Relaxed structures from a DFT study of these cases:
- a Ga dangling bond (backed by three N) with added H near the interface of SiO2 on the polar faces of GaN
- a Ga dangling bond (backed by three N) near the interface of SiO2 on the polar faces of GaN

They can include metastable forms and reference structures, such as a clean host or a free molecule. Learned potentials proposed many of the starting structures, and made any amorphous part.

A periodic cell (Ga79H7N75O73Si33, net moment 1 μB), relaxed in r2SCAN:
267
Lattice="11.4786 0 0 -0.4415 11.4701 0 0.483 -0.349 25.1699" pbc="T T T"
N 2.294 8.857 0.416
N 8.467 7.231 0.465
N 5.409 8.045 0.632
N 4.593 11.121 0.58
N 9.414 4.162 0.662
N 3.187 5.746 0.68
N 0.105 6.481 0.69
N 1.883 0.465 0.825
N 7.227 1.896 0.836
N 1.012 3.471 0.835
N 10.708 9.57 0.811
N 7.726 10.353 0.821
N 10.318 1.189 0.883
N 4.065 2.715 0.914
N 6.25 4.895 0.851
Ga 8.092 5.456 1.147
Ga 10.26 7.748 1.248
Ga 4.06 9.363 1.203
Ga 3.701 0.87 1.346
Ga 4.93 6.278 1.281
Ga 1.855 7.08 1.255
Ga 7.198 8.555 1.31
Ga 1.023 10.098 1.311
Ga 6.76 0.095 1.376
Ga 8.988 2.427 1.43
Ga 5.851 3.074 1.395
Ga 2.753 4.009 1.433
Ga 11.137 4.742 1.362
Ga 0.564 1.706 1.492
Ga 9.455 10.893 1.486
Ga 6.321 4.973 3.235
N 8.122 5.513 3.172
N 4.957 6.286 3.244
N 1.895 7.047 3.233
N 10.249 7.779 3.231
N 4.091 9.316 3.199
N 6.751 0.121 3.326
N 3.676 0.893 3.314
N 5.858 3.146 3.348
N 11.148 4.724 3.311
N 7.186 8.532 3.258
N 1.02 10.074 3.266
N 0.581 1.68 3.407
N 8.948 2.442 3.372
N 2.77 3.983 3.357
N 9.415 10.848 3.403
Ga 0.117 6.526 3.911
Ga 8.507 7.271 3.939
Ga 5.415 8.058 3.928
Ga 2.345 8.818 3.929
Ga 10.742 9.545 3.949
Ga 1.908 0.377 3.97
Ga 10.289 1.169 4.029
Ga 7.195 1.896 4.007
Ga 4.076 2.679 4.001
Ga 0.999 3.473 4.002
Ga 9.382 4.236 3.967
Ga 3.207 5.772 3.955
Ga 7.635 10.315 3.973
Ga 4.541 11.079 3.958
H 6.269 5.058 5.16
N 1.891 0.377 5.911
N 7.167 1.914 5.933
N 4.079 2.689 5.94
N 1 3.459 5.924
N 9.364 4.245 5.908
N 3.231 5.762 5.89
N 0.122 6.518 5.871
N 8.499 7.266 5.892
N 5.422 8.039 5.883
N 2.347 8.824 5.877
N 10.745 9.554 5.892
N 7.632 10.313 5.916
N 4.544 11.088 5.906
N 10.28 1.163 5.963
N 6.291 4.999 6.167
Ga 11.152 4.727 6.546
Ga 1.899 7.041 6.52
Ga 10.27 7.792 6.549
Ga 6.751 0.115 6.582
Ga 3.646 0.88 6.571
Ga 0.593 1.666 6.581
Ga 8.935 2.447 6.554
Ga 5.839 3.154 6.622
Ga 2.751 3.991 6.575
Ga 7.181 8.541 6.591
Ga 4.107 9.313 6.581
Ga 1.016 10.074 6.589
Ga 9.412 10.814 6.558
Ga 8.105 5.522 6.661
Ga 4.931 6.318 6.66
N 1.93 7.038 8.435
N 6.762 0.127 8.521
N 3.643 0.887 8.507
N 0.603 1.659 8.525
N 8.917 2.447 8.471
N 5.839 3.21 8.541
N 2.719 3.999 8.504
N 11.14 4.706 8.478
N 10.258 7.789 8.492
N 7.19 8.545 8.538
N 4.129 9.305 8.52
N 1.021 10.079 8.548
N 9.436 10.801 8.495
N 8.04 5.503 8.594
N 4.975 6.279 8.583
Ga 10.266 1.161 9.034
Ga 0.162 6.518 9.018
Ga 4.039 2.707 9.099
Ga 1.908 0.38 9.244
Ga 7.164 1.926 9.165
Ga 0.975 3.447 9.207
Ga 9.378 4.207 9.165
Ga 3.202 5.765 9.217
Ga 8.507 7.287 9.235
Ga 2.362 8.793 9.187
Ga 10.756 9.534 9.224
Ga 7.671 10.33 9.18
Ga 4.54 11.095 9.173
Ga 6.255 4.982 9.28
Ga 5.439 8.049 9.281
N 10.229 1.172 10.906
N 0.224 6.507 10.877
N 3.978 2.748 10.974
N 7.134 1.949 11.098
N 9.36 4.194 11.092
N 3.222 5.749 11.128
N 2.387 8.787 11.092
N 7.739 10.356 11.117
N 4.543 11.137 11.104
N 0.898 3.415 11.219
N 8.518 7.262 11.2
N 5.493 8.038 11.231
N 1.926 0.392 11.285
N 6.215 4.942 11.277
N 10.792 9.48 11.252
Ga 11.112 4.834 11.624
Ga 6.779 0.14 11.699
Ga 3.762 1.012 11.735
Ga 0.434 1.551 11.723
Ga 8.922 2.402 11.694
Ga 5.718 3.105 11.749
Ga 10.358 7.591 11.685
Ga 9.534 10.891 11.695
Ga 2.715 3.989 11.821
Ga 8.017 5.442 11.79
Ga 1.904 7.017 11.797
Ga 7.248 8.607 11.896
Ga 4.123 9.336 11.895
Ga 1.124 10.004 11.918
Ga 4.917 6.289 11.97
O 10.645 6.028 13.076
O 10.964 0.326 13.2
O 4.895 2.052 13.224
H 2.696 3.919 13.345
H 1.676 6.918 13.304
O 6.719 -0.08 13.462
O 8.973 2.017 13.464
O 8.19 5.299 13.581
O 7.433 8.972 13.681
O 1.42 9.763 13.69
O 4.79 6.377 13.803
Si 9.841 0.933 14.278
Si 9.612 5.578 14.26
Si 7.093 10.385 14.407
Si 4.974 2.427 14.822
O 8.521 11.131 14.796
O 6.071 3.642 14.89
Si 2.378 9.507 14.946
O 10.141 4.26 15.009
O 3.137 8.079 14.976
O 3.525 10.669 14.986
Si 3.929 6.682 15.134
O 3.523 2.912 15.348
O 2.823 5.488 15.35
O 9.627 6.842 15.277
O 10.604 1.681 15.494
O 0.991 3.507 15.707
O 6.1 10.243 15.699
O 5.444 1.206 15.762
Si 2.506 4.021 15.942
Si 10.905 3.207 15.96
O 7.381 5.843 16.05
Si 4.741 11.085 15.976
Si 6.789 4.315 16.177
O 1.528 9.605 16.314
Si 8.526 6.954 16.441
O 4.799 6.787 16.547
O 7.915 3.295 16.723
O 8.183 8.529 16.668
O 10.486 9.903 16.867
O 5.638 4.442 17.322
O 10.364 3.348 17.502
O 2.647 4.092 17.532
Si 0.485 9.62 17.507
Si 9.008 9.667 17.491
O 4.257 10.804 17.498
O 8.083 10.98 17.7
Si 5.28 5.939 17.859
O 9.129 6.481 17.871
Si 8.831 3.206 18.065
O 0.514 8.193 18.304
O 0.899 10.816 18.544
O 6.609 6.439 18.697
O 8.58 1.827 18.856
Si 2.756 4.875 18.918
O 4.074 5.824 18.928
Si 4.875 -0.161 19.019
Si 8 0.329 19.012
O 9.37 9.21 19.016
O 8.367 4.372 19.107
Si 8.143 5.98 19.057
O 6.41 0.308 19.182
O 1.465 5.817 19.18
O 3.972 1.17 19.268
Si 0.996 7.313 19.575
O 2.894 3.679 19.983
O 4.02 10.067 20.01
Si 1.186 -0.121 20.07
O 2.269 8.056 20.24
O 1.639 1.417 20.304
Si 3.119 2.115 20.279
Si 9.43 10.117 20.362
O 8.139 11.083 20.357
O 8.602 6.635 20.457
O 10.686 11.124 20.5
O 11.245 7.133 20.642
Si 2.864 9.391 20.932
O 1.673 10.477 21.065
Si 9.783 7.375 21.276
O 9.5 8.959 21.478
O 3.975 2.202 21.653
O 5.374 0.032 22.296
O 3.238 8.947 22.465
Si 4.839 1.459 22.77
O 9.673 6.756 22.805
O 5.736 8.957 23.334
O 4.92 4.448 23.542
O 11.055 4.584 23.49
O 2.319 5.041 23.512
O 1.113 7.644 23.492
O 6.058 2.218 23.554
O 9.781 2.209 23.569
O 6.983 6.553 23.63
O 1.128 1.204 23.714
O 8.358 4.396 23.684
Ga 5.606 10.689 23.747
O 7.79 -0.244 23.785
O 4.289 6.896 23.757
O 8.297 8.648 23.79
Si 2.27 8.709 23.759
O 9.92 10.645 23.806
O 3.706 1.001 23.91
Ga 6.604 3.971 23.928
Ga 0.751 5.894 23.893
Si 8.534 7.073 23.901
O 1.603 10.197 23.861
Si 9.813 3.739 24.015
Si 5.742 7.565 24.028
Ga 10.867 0.884 24.077
Si 3.759 5.383 24.058
Si 2.307 0.273 24.234
Si 8.45 10.174 24.221
H 7.716 1.472 24.981
H 1.504 3.067 24.982
H 11.138 9.341 24.964
H 4.558 2.374 25.067

A periodic cell (Ga79H7N75O73Si33, net moment 1 μB), relaxed in r2SCAN:
267
Lattice="11.4786 0 0 -0.4415 11.4701 0 0.483 -0.349 25.1699" pbc="T T T"
N 2.296 8.857 0.43
N 8.451 7.215 0.498
N 4.586 11.123 0.603
N 9.372 4.191 0.685
N 6.235 4.888 0.731
N 3.213 5.741 0.71
N 0.11 6.491 0.701
N 5.404 8.019 0.684
N 1.882 0.471 0.841
N 1.007 3.472 0.832
N 10.704 9.582 0.809
N 7.713 10.363 0.84
N 10.305 1.2 0.901
N 7.19 1.934 0.895
N 4.103 2.73 0.962
Ga 8.001 5.441 1.245
Ga 10.247 7.752 1.23
Ga 4.065 9.355 1.216
Ga 3.71 0.891 1.35
Ga 11.118 4.744 1.337
Ga 1.87 7.07 1.258
Ga 7.191 8.556 1.324
Ga 1.022 10.099 1.312
Ga 6.751 0.122 1.385
Ga 8.97 2.445 1.435
Ga 2.755 4.003 1.431
Ga 4.988 6.21 1.367
Ga 0.556 1.712 1.496
Ga 5.872 3.195 1.52
Ga 9.446 10.9 1.49
N 8.025 5.495 3.225
N 1.885 7.052 3.244
N 10.248 7.808 3.211
N 4.083 9.323 3.217
N 6.745 0.127 3.344
N 3.67 0.895 3.33
N 11.157 4.711 3.289
N 4.972 6.263 3.309
N 7.184 8.54 3.278
N 1.016 10.078 3.275
N 0.576 1.68 3.416
N 8.944 2.45 3.388
N 5.858 3.194 3.434
N 2.761 3.982 3.365
N 9.408 10.857 3.414
Ga 3.203 5.777 3.945
Ga 0.101 6.526 3.892
Ga 8.507 7.258 3.928
Ga 5.406 8.054 3.92
Ga 2.339 8.82 3.926
Ga 10.736 9.554 3.94
Ga 1.905 0.381 3.964
Ga 10.279 1.18 4.023
Ga 7.184 1.908 4.008
Ga 4.076 2.683 4
Ga 0.997 3.475 3.991
Ga 9.369 4.26 3.956
Ga 6.299 5.001 3.974
Ga 7.628 10.32 3.97
Ga 4.536 11.084 3.958
H 9.809 6.026 4.775
N 1.887 0.382 5.919
N 7.163 1.915 5.946
N 0.99 3.463 5.925
N 9.359 4.227 5.933
N 6.297 5.004 5.925
N 3.224 5.764 5.893
N 0.135 6.527 5.892
N 8.481 7.294 5.921
N 5.413 8.053 5.895
N 2.343 8.832 5.891
N 10.739 9.557 5.897
N 7.625 10.328 5.928
N 4.536 11.092 5.924
N 10.279 1.16 5.971
N 4.069 2.695 5.952
Ga 8.927 2.437 6.546
Ga 11.144 4.728 6.54
Ga 1.913 7.043 6.51
Ga 10.263 7.796 6.545
Ga 9.406 10.817 6.547
Ga 6.744 0.131 6.57
Ga 3.643 0.894 6.556
Ga 0.587 1.672 6.566
Ga 5.85 3.218 6.556
Ga 2.743 3.996 6.556
Ga 8.041 5.509 6.601
Ga 4.978 6.274 6.572
Ga 7.166 8.56 6.58
Ga 4.102 9.314 6.573
Ga 1.007 10.081 6.574
N 1.927 7.044 8.438
N 6.757 0.135 8.529
N 3.637 0.898 8.509
N 0.6 1.665 8.525
N 8.913 2.446 8.474
N 5.838 3.225 8.505
N 2.712 4.008 8.498
N 11.136 4.711 8.481
N 4.983 6.27 8.538
N 10.256 7.795 8.497
N 7.187 8.557 8.545
N 4.12 9.313 8.549
N 9.428 10.806 8.498
N 8.025 5.505 8.563
N 1.009 10.088 8.554
Ga 10.263 1.168 9.022
Ga 0.156 6.518 9.003
Ga 7.155 1.944 9.138
Ga 4.043 2.725 9.066
Ga 9.366 4.215 9.134
Ga 2.329 8.794 9.148
Ga 4.538 11.128 9.13
Ga 1.901 0.393 9.23
Ga 0.971 3.455 9.191
Ga 6.256 4.981 9.244
Ga 3.21 5.768 9.182
Ga 8.504 7.282 9.203
Ga 5.451 8.024 9.213
Ga 10.741 9.54 9.213
Ga 7.667 10.34 9.175
N 10.228 1.18 10.899
N 0.22 6.519 10.868
N 3.981 2.756 10.95
N 7.119 1.953 11.086
N 9.351 4.202 11.073
N 3.221 5.762 11.106
N 2.368 8.796 11.097
N 7.735 10.364 11.123
N 4.529 11.148 11.115
N 0.895 3.426 11.214
N 8.503 7.266 11.181
N 5.478 8.048 11.235
N 1.923 0.403 11.289
N 6.209 4.952 11.257
N 10.785 9.483 11.254
Ga 4.122 9.338 11.491
Ga 11.1 4.839 11.606
Ga 6.794 0.157 11.708
Ga 3.742 1.045 11.744
Ga 0.428 1.57 11.711
Ga 8.916 2.412 11.671
Ga 5.713 3.116 11.73
Ga 10.344 7.591 11.674
Ga 9.532 10.904 11.686
Ga 2.713 3.996 11.798
Ga 8.011 5.445 11.772
Ga 1.888 6.996 11.79
Ga 7.266 8.614 11.893
Ga 1.09 10.031 11.922
Ga 4.908 6.264 11.964
O 10.627 6.039 13.057
O 10.959 0.326 13.192
O 4.878 2.04 13.209
H 2.727 3.934 13.322
H 1.675 6.931 13.299
O 6.645 -0.163 13.449
O 8.934 1.988 13.436
O 8.176 5.303 13.563
O 7.402 8.935 13.687
O 1.465 9.771 13.668
O 4.8 6.37 13.789
Si 9.599 5.577 14.244
Si 9.821 0.927 14.259
Si 7.073 10.354 14.408
Si 4.959 2.424 14.812
O 8.499 11.117 14.753
O 6.058 3.638 14.869
O 3.167 8.081 14.905
Si 2.387 9.498 14.945
O 10.133 4.247 14.965
O 3.548 10.647 14.955
Si 3.932 6.672 15.12
O 3.509 2.912 15.334
O 2.816 5.487 15.323
O 9.623 6.83 15.272
O 10.579 1.679 15.473
O 5.435 1.201 15.745
O 0.978 3.504 15.678
O 6.101 10.237 15.716
Si 10.89 3.206 15.936
Si 2.49 4.022 15.929
O 7.37 5.843 16.029
Si 4.738 11.081 15.976
Si 6.777 4.315 16.159
O 1.539 9.569 16.306
Si 8.519 6.948 16.435
O 4.787 6.787 16.534
O 7.904 3.295 16.7
O 8.186 8.526 16.651
O 10.499 9.878 16.85
O 5.621 4.442 17.296
O 10.35 3.354 17.474
O 2.622 4.106 17.515
Si 0.491 9.595 17.508
Si 9.019 9.655 17.483
O 4.227 10.802 17.484
O 8.105 10.978 17.674
Si 5.269 5.934 17.851
O 9.117 6.474 17.862
Si 8.818 3.205 18.046
O 0.515 8.168 18.297
O 0.908 10.796 18.532
O 6.6 6.432 18.681
O 8.571 1.822 18.825
Si 2.743 4.866 18.917
O 4.06 5.819 18.912
Si 4.87 -0.175 19.014
Si 8.004 0.319 18.987
O 9.371 9.199 19.004
O 6.413 0.28 19.138
O 8.353 4.366 19.088
Si 8.135 5.975 19.056
O 1.453 5.803 19.194
O 3.981 1.161 19.266
Si 0.988 7.301 19.587
O 2.898 3.66 19.961
O 4.021 10.052 20
Si 1.19 -0.138 20.062
O 2.267 8.048 20.231
O 1.64 1.402 20.284
Si 3.121 2.099 20.282
O 8.14 11.079 20.333
Si 9.426 10.107 20.355
O 8.597 6.628 20.451
O 10.688 11.107 20.479
O 11.231 7.137 20.646
Si 2.868 9.377 20.935
O 1.675 10.463 21.056
Si 9.769 7.368 21.292
O 9.479 8.954 21.472
O 3.962 2.188 21.656
O 5.343 0.031 22.328
O 3.247 8.929 22.457
Si 4.831 1.473 22.796
O 9.659 6.757 22.815
O 5.725 8.961 23.405
O 4.913 4.467 23.493
O 11.057 4.591 23.526
O 2.323 5.042 23.548
O 1.122 7.65 23.494
O 6.047 2.234 23.562
O 9.776 2.227 23.6
O 8.357 4.412 23.618
O 6.97 6.565 23.645
O 1.116 1.187 23.72
O 7.782 -0.243 23.8
O 4.272 6.909 23.795
O 8.314 8.641 23.818
Si 2.291 8.701 23.769
Ga 5.595 10.701 23.779
O 9.907 10.655 23.817
O 3.695 1.04 23.941
Ga 0.758 5.9 23.91
Si 8.524 7.056 23.929
O 1.646 10.201 23.864
Si 9.786 3.767 24.03
Ga 6.597 4.001 23.954
Ga 10.851 0.896 24.096
Si 3.772 5.38 24.081
Si 5.731 7.559 24.082
Si 2.309 0.281 24.25
Si 8.44 10.173 24.238
H 7.645 1.552 25.039
H 1.508 3.062 24.979
H 11.133 9.365 24.964
H 4.662 2.402 25.116

A periodic cell (Ga79H7N75O73Si33, charge +1), relaxed in r2SCAN:
267
Lattice="11.4786 0 0 -0.4415 11.4701 0 0.483 -0.349 25.1699" pbc="T T T"
N 2.293 8.85 0.424
N 8.45 7.204 0.499
N 4.582 11.113 0.589
N 9.37 4.181 0.697
N 6.233 4.884 0.732
N 3.211 5.738 0.706
N 0.108 6.486 0.7
N 5.401 8.013 0.674
N 1.88 0.462 0.834
N 1.006 3.467 0.829
N 10.701 9.558 0.817
N 7.713 10.355 0.836
N 10.312 1.179 0.887
N 7.175 1.923 0.877
N 4.098 2.724 0.954
Ga 7.995 5.438 1.232
Ga 1.871 7.068 1.245
Ga 10.242 7.733 1.24
Ga 4.061 9.349 1.2
Ga 3.709 0.883 1.329
Ga 11.124 4.742 1.321
Ga 7.186 8.55 1.307
Ga 1.02 10.09 1.3
Ga 6.743 0.109 1.364
Ga 8.961 2.41 1.379
Ga 2.755 4 1.42
Ga 4.984 6.208 1.357
Ga 0.559 1.703 1.479
Ga 5.866 3.19 1.506
Ga 9.448 10.883 1.476
N 8.044 5.492 3.241
N 1.885 7.047 3.239
N 10.237 7.769 3.241
N 4.079 9.318 3.209
N 6.738 0.117 3.332
N 3.667 0.892 3.318
N 11.14 4.717 3.298
N 4.975 6.259 3.304
N 7.177 8.536 3.27
N 1.01 10.07 3.269
N 0.576 1.679 3.406
N 8.932 2.401 3.354
N 5.856 3.194 3.426
N 2.757 3.98 3.358
N 9.41 10.839 3.407
Ga 9.357 4.191 3.797
Ga 3.204 5.774 3.935
Ga 0.115 6.522 3.885
Ga 8.488 7.265 3.92
Ga 5.399 8.054 3.911
Ga 2.337 8.819 3.917
Ga 10.735 9.537 3.935
Ga 4.529 11.079 3.944
Ga 1.904 0.374 3.95
Ga 10.289 1.158 3.995
Ga 7.166 1.894 3.981
Ga 4.071 2.678 3.986
Ga 0.996 3.471 3.979
Ga 6.298 4.999 3.965
Ga 7.625 10.316 3.954
H 9.588 5.336 5.527
N 1.887 0.379 5.909
N 10.284 1.191 5.95
N 7.173 1.94 5.925
N 4.074 2.689 5.941
N 1.017 3.448 5.917
N 9.399 4.381 5.867
N 6.264 5.005 5.921
N 3.209 5.766 5.886
N 0.112 6.514 5.876
N 8.49 7.264 5.903
N 5.417 8.057 5.889
N 2.342 8.835 5.883
N 10.737 9.559 5.894
N 7.63 10.335 5.915
N 4.541 11.099 5.913
Ga 8.916 2.393 6.543
Ga 1.901 7.053 6.502
Ga 10.26 7.801 6.549
Ga 9.409 10.822 6.54
Ga 6.744 0.132 6.562
Ga 3.642 0.892 6.554
Ga 0.604 1.667 6.57
Ga 5.837 3.219 6.558
Ga 2.768 3.992 6.557
Ga 11.27 4.725 6.599
Ga 4.947 6.29 6.573
Ga 7.173 8.566 6.567
Ga 4.104 9.32 6.569
Ga 1.009 10.082 6.575
Ga 7.913 5.57 6.681
N 8.924 2.484 8.44
N 1.923 7.053 8.429
N 6.762 0.153 8.516
N 3.637 0.905 8.504
N 0.606 1.675 8.521
N 5.838 3.237 8.501
N 2.714 4.015 8.497
N 11.148 4.72 8.501
N 4.98 6.28 8.536
N 10.254 7.805 8.496
N 7.191 8.566 8.531
N 4.123 9.324 8.541
N 9.43 10.825 8.486
N 8.012 5.52 8.593
N 1.01 10.096 8.551
Ga 10.272 1.183 9.02
Ga 0.159 6.542 9.02
Ga 7.155 1.961 9.136
Ga 4.043 2.729 9.073
Ga 9.372 4.238 9.146
Ga 2.333 8.804 9.149
Ga 4.541 11.139 9.13
Ga 1.906 0.398 9.239
Ga 0.985 3.454 9.22
Ga 3.205 5.78 9.186
Ga 8.505 7.308 9.224
Ga 5.452 8.037 9.214
Ga 10.743 9.554 9.217
Ga 7.669 10.352 9.169
Ga 6.234 4.987 9.273
N 10.224 1.197 10.89
N 0.221 6.533 10.877
N 3.982 2.767 10.953
N 7.123 1.968 11.077
N 9.353 4.217 11.072
N 3.22 5.774 11.105
N 2.371 8.807 11.095
N 7.736 10.375 11.112
N 4.532 11.16 11.11
N 0.896 3.434 11.228
N 8.505 7.28 11.187
N 5.48 8.06 11.229
N 1.924 0.415 11.287
N 6.207 4.961 11.266
N 10.785 9.497 11.252
Ga 4.124 9.351 11.498
Ga 11.104 4.854 11.622
Ga 6.798 0.169 11.705
Ga 0.424 1.574 11.73
Ga 8.917 2.427 11.676
Ga 5.713 3.123 11.745
Ga 10.346 7.603 11.694
Ga 9.531 10.919 11.684
Ga 3.745 1.056 11.754
Ga 2.719 4.008 11.809
Ga 8.01 5.459 11.781
Ga 1.893 7.01 11.8
Ga 7.264 8.629 11.896
Ga 1.093 10.043 11.926
Ga 4.905 6.278 11.973
O 10.621 6.058 13.059
O 10.968 0.355 13.179
O 4.883 2.047 13.208
H 2.742 3.952 13.33
H 1.675 6.939 13.306
O 6.651 -0.156 13.442
O 8.934 2 13.433
O 8.178 5.309 13.565
O 7.409 8.945 13.684
O 1.469 9.782 13.667
O 4.805 6.382 13.791
Si 9.826 0.944 14.259
Si 9.599 5.588 14.254
Si 7.08 10.365 14.408
O 8.512 11.124 14.735
Si 4.963 2.434 14.817
O 6.062 3.647 14.863
O 3.167 8.089 14.896
Si 2.393 9.508 14.948
O 10.142 4.253 14.954
O 3.557 10.654 14.951
Si 3.935 6.683 15.124
O 3.511 2.92 15.329
O 2.822 5.494 15.321
O 9.625 6.839 15.277
O 10.585 1.691 15.47
O 5.441 1.209 15.741
O 0.983 3.514 15.675
O 6.11 10.251 15.713
Si 10.897 3.218 15.938
Si 2.495 4.031 15.932
O 7.375 5.85 16.027
Si 4.743 11.089 15.978
Si 6.779 4.324 16.159
O 1.545 9.581 16.307
Si 8.52 6.956 16.442
O 4.789 6.801 16.535
O 7.905 3.302 16.697
O 8.189 8.534 16.654
O 10.504 9.88 16.848
O 5.619 4.452 17.289
O 10.351 3.367 17.471
O 2.625 4.112 17.517
Si 0.495 9.599 17.509
Si 9.026 9.66 17.486
O 4.231 10.811 17.483
O 8.115 10.984 17.675
Si 5.27 5.944 17.851
O 9.119 6.481 17.867
Si 8.819 3.212 18.044
O 0.522 8.169 18.292
O 0.907 10.796 18.539
O 6.602 6.439 18.68
O 8.577 1.827 18.823
Si 2.747 4.871 18.919
O 4.061 5.828 18.911
Si 4.878 -0.172 19.016
Si 8.011 0.325 18.987
O 9.383 9.205 19.008
O 6.421 0.282 19.137
O 8.351 4.37 19.087
Si 8.134 5.979 19.058
O 1.456 5.805 19.201
O 3.988 1.162 19.276
Si 0.99 7.305 19.585
O 2.909 3.666 19.963
O 4.031 10.05 19.997
Si 1.194 -0.132 20.066
O 2.263 8.056 20.238
O 1.639 1.411 20.281
Si 3.121 2.104 20.282
O 8.149 11.087 20.334
Si 9.431 10.11 20.36
O 8.594 6.628 20.456
O 10.698 11.103 20.5
O 11.231 7.143 20.644
Si 2.873 9.385 20.93
O 1.692 10.482 21.061
Si 9.77 7.371 21.287
O 9.471 8.954 21.478
O 3.951 2.191 21.667
O 5.354 0.035 22.309
O 3.25 8.938 22.459
Si 4.832 1.469 22.789
O 9.668 6.75 22.814
O 5.732 8.95 23.391
O 4.911 4.46 23.495
O 11.062 4.573 23.54
O 1.119 7.643 23.49
O 6.046 2.228 23.567
O 9.765 2.212 23.625
O 8.361 4.411 23.63
O 2.317 5.033 23.553
O 6.97 6.549 23.642
O 1.122 1.188 23.715
O 7.783 -0.253 23.799
O 4.27 6.903 23.788
O 8.309 8.625 23.826
Si 2.286 8.698 23.757
O 9.91 10.636 23.816
Ga 5.596 10.69 23.751
O 3.705 1.012 23.94
Ga 6.596 3.997 23.942
Ga 0.754 5.898 23.897
Si 8.526 7.041 23.921
O 1.624 10.19 23.867
Si 9.786 3.756 24.033
Ga 10.86 0.876 24.072
Si 3.769 5.376 24.073
Si 5.732 7.549 24.068
Si 2.31 0.269 24.239
Si 8.44 10.16 24.229
H 7.613 1.539 25.02
H 1.504 3.061 24.975
H 11.129 9.328 24.969
H 4.663 2.4 25.108
